Relaxed structures: Fm-3m CaSe(100) on Pnma MoO3(100)

4 cells of CaSe(100) on 5 of MoO3(100), with [01-1] along [02-1]; the film is strained by +4.2% and −1.5% in the plane and −0.3% along its normal. The learned potential PET-MAD placed the film on the substrate, for up to three pairs of terminations. DFT then relaxed up to 6 Å on each side of the interface, with the rest of the substrate held and the rest of the film rigid, and the same atoms of each slab alone.

The interface (28 Ca, 30 Mo, 90 O and 28 Se atoms), relaxed in r2SCAN+rVV10:
176
Lattice="-7.3737 3.9015 0 -3.6869 -7.8029 0 0 0 53.76" pbc="T T F"
O -10.141 -3.789 6.831
O -6.455 -3.789 6.831
O -2.768 -3.789 6.831
O -6.455 0.112 6.831
O -2.768 0.112 6.831
Mo -10.141 -3.619 8.488
Mo -6.454 -3.619 8.488
Mo -2.768 -3.619 8.488
Mo -6.454 0.282 8.488
Mo -2.768 0.282 8.488
O -6.456 -5.787 8.704
O -2.769 -5.787 8.704
O -6.456 -1.886 8.704
O -2.769 -1.886 8.704
O -6.456 2.015 8.704
O -8.299 -3.917 9.029
O -4.612 -3.917 9.029
O -8.299 -0.015 9.029
O -4.612 -0.015 9.029
O -0.925 -0.015 9.029
O -10.143 -3.9 10.866
O -6.456 -3.9 10.866
O -2.77 -3.9 10.866
O -6.456 0.001 10.866
O -2.77 0.001 10.866
O -4.614 -5.923 11.165
O -8.301 -2.022 11.165
O -4.614 -2.022 11.165
O -8.3 1.88 11.165
O -4.614 1.88 11.165
Mo -8.297 -4.194 11.393
Mo -4.61 -4.194 11.393
Mo -8.297 -0.292 11.393
Mo -4.61 -0.292 11.393
Mo -0.923 -0.292 11.393
O -8.296 -4.035 13.058
O -4.609 -4.035 13.058
O -8.296 -0.134 13.058
O -4.609 -0.134 13.058
O -0.922 -0.134 13.058
O -6.452 -5.986 13.653
O -10.139 -2.085 13.653
O -6.452 -2.085 13.653
O -2.765 -2.085 13.653
O -6.452 1.817 13.653
Mo -6.452 -6.152 15.319
Mo -10.139 -2.25 15.319
Mo -6.452 -2.25 15.319
Mo -2.765 -2.25 15.319
Mo -6.452 1.651 15.319
O -10.139 -3.984 15.541
O -6.452 -3.984 15.541
O -2.765 -3.984 15.541
O -6.452 -0.082 15.541
O -2.765 -0.082 15.541
O -4.609 -5.853 15.849
O -8.296 -1.951 15.849
O -4.609 -1.951 15.849
O -0.922 -1.951 15.849
O -4.609 1.95 15.849
O -6.452 -5.852 17.67
O -2.765 -5.852 17.67
O -6.452 -1.95 17.67
O -2.765 -1.95 17.67
O -6.452 1.951 17.67
O -8.296 -3.819 17.978
O -4.609 -3.819 17.978
O -8.296 0.082 17.978
O -4.609 0.082 17.978
O -0.922 0.082 17.978
Mo -4.609 -5.553 18.2
Mo -8.296 -1.651 18.2
Mo -4.609 -1.651 18.2
Mo -0.922 -1.651 18.2
Mo -4.609 2.25 18.2
O -4.609 -5.718 19.866
O -8.296 -1.817 19.866
O -4.609 -1.817 19.866
O -0.922 -1.817 19.866
O -4.609 2.085 19.866
O -10.139 -3.767 20.461
O -6.452 -3.767 20.461
O -2.765 -3.767 20.461
O -6.452 0.134 20.461
O -2.765 0.134 20.461
Mo -10.135 -3.608 22.121
Mo -6.462 -3.601 22.124
Mo -2.789 -3.6 22.117
Mo -6.44 0.306 22.119
Mo -2.763 0.303 22.122
O -6.472 -5.766 22.347
O -2.761 -5.774 22.342
O -6.455 -1.867 22.338
O -2.779 -1.865 22.337
O -6.436 2.043 22.346
O -4.623 -3.892 22.645
O -8.3 -3.867 22.73
O -8.296 0.009 22.653
O -4.606 0.001 22.671
O -0.915 0.031 22.662
O -2.799 -3.941 24.41
O -6.43 -0.022 24.399
O -6.406 -3.893 24.507
O -2.812 -0.005 24.467
O -10.138 -3.891 24.638
O -8.299 1.923 24.562
O -4.644 -5.97 24.767
O -4.609 1.942 24.838
O -8.289 -1.989 24.936
Mo -8.296 -0.22 24.891
Mo -4.59 -4.229 25.035
O -4.593 -2.02 24.992
Mo -4.628 -0.262 25.021
Mo -0.948 -0.291 24.999
Mo -8.261 -4.127 25.067
O -8.296 0.265 26.495
O -4.411 -4.255 26.721
O -8.047 -3.981 26.747
O -1.169 -0.384 26.681
O -4.797 0.054 26.682
Ca -3.737 -5.134 29.035
Ca -7.403 -3.306 29.037
Ca -1.823 -1.264 28.988
Ca -5.511 0.608 29.013
Se -6.45 -6.178 29.081
Se -10.152 -4.248 29.104
Se -4.613 -2.246 29.103
Se -8.303 -0.418 29.222
Ca -6.465 -6.181 31.988
Se -3.707 -5.196 32.022
Ca -10.153 -4.226 31.995
Se -7.384 -3.262 32.03
Ca -4.621 -2.265 31.994
Se -1.854 -1.296 32.009
Ca -8.309 -0.327 32.05
Se -5.542 0.654 32.02
Se -6.468 -6.168 34.959
Ca -3.703 -5.193 34.959
Se -10.155 -4.218 34.959
Ca -7.39 -3.242 34.959
Se -4.625 -2.267 34.959
Ca -1.86 -1.292 34.959
Se -8.312 -0.316 34.959
Ca -5.546 0.659 34.959
Ca -6.468 -6.168 37.911
Se -3.703 -5.193 37.911
Ca -10.155 -4.218 37.911
Se -7.39 -3.242 37.911
Ca -4.625 -2.267 37.911
Se -1.86 -1.292 37.911
Ca -8.312 -0.316 37.911
Se -5.546 0.659 37.911
Se -6.468 -6.168 40.864
Ca -3.703 -5.193 40.864
Se -10.155 -4.218 40.864
Ca -7.39 -3.242 40.864
Se -4.625 -2.267 40.864
Ca -1.86 -1.292 40.864
Se -8.312 -0.316 40.864
Ca -5.546 0.659 40.864
Ca -6.469 -6.166 43.832
Se -3.705 -5.192 43.788
Ca -10.156 -4.216 43.832
Se -7.392 -3.241 43.788
Ca -4.626 -2.265 43.832
Se -1.862 -1.291 43.788
Ca -8.312 -0.314 43.832
Se -5.549 0.66 43.788
Ca -3.704 -5.191 46.669
Ca -7.391 -3.241 46.669
Ca -1.861 -1.29 46.669
Ca -5.548 0.661 46.669
Se -6.47 -6.167 46.783
Se -10.156 -4.217 46.783
Se -4.626 -2.266 46.783
Se -8.313 -0.315 46.783

The strained slab of Fm-3m CaSe(100) alone (28 Ca and 28 Se atoms), relaxed in r2SCAN+rVV10:
56
Lattice="-7.3737 3.9015 0 -3.6869 -7.8029 0 0 0 32" pbc="T T F"
Se -6.482 -6.148 7.129
Se -10.168 -4.195 7.129
Se -4.639 -2.246 7.128
Se -8.326 -0.293 7.129
Ca -3.718 -5.168 7.243
Ca -7.404 -3.22 7.243
Ca -1.873 -1.267 7.243
Ca -5.561 0.68 7.243
Ca -6.481 -6.146 10.079
Se -3.717 -5.169 10.122
Ca -10.168 -4.196 10.079
Se -7.404 -3.221 10.122
Ca -4.638 -2.246 10.08
Se -1.874 -1.269 10.122
Ca -8.325 -0.294 10.08
Se -5.561 0.681 10.122
Se -6.48 -6.147 13.047
Ca -3.715 -5.172 13.047
Se -10.167 -4.196 13.047
Ca -7.402 -3.221 13.047
Se -4.637 -2.245 13.047
Ca -1.871 -1.27 13.047
Se -8.323 -0.295 13.047
Ca -5.558 0.681 13.047
Ca -6.48 -6.147 16
Se -3.715 -5.172 16
Ca -10.167 -4.196 16
Se -7.402 -3.221 16
Ca -4.637 -2.245 16
Se -1.871 -1.27 16
Ca -8.323 -0.295 16
Se -5.558 0.681 16
Se -6.48 -6.147 18.952
Ca -3.715 -5.172 18.952
Se -10.167 -4.196 18.952
Ca -7.402 -3.221 18.952
Se -4.637 -2.245 18.952
Ca -1.871 -1.27 18.952
Se -8.323 -0.295 18.952
Ca -5.558 0.681 18.952
Ca -6.481 -6.145 21.92
Se -3.717 -5.171 21.877
Ca -10.168 -4.194 21.92
Se -7.404 -3.22 21.877
Ca -4.637 -2.244 21.92
Se -1.874 -1.269 21.877
Ca -8.324 -0.293 21.92
Se -5.56 0.681 21.877
Ca -3.716 -5.17 24.758
Ca -7.403 -3.219 24.758
Ca -1.873 -1.269 24.758
Ca -5.559 0.682 24.758
Se -6.481 -6.146 24.872
Se -10.168 -4.195 24.872
Se -4.638 -2.244 24.872
Se -8.325 -0.294 24.872
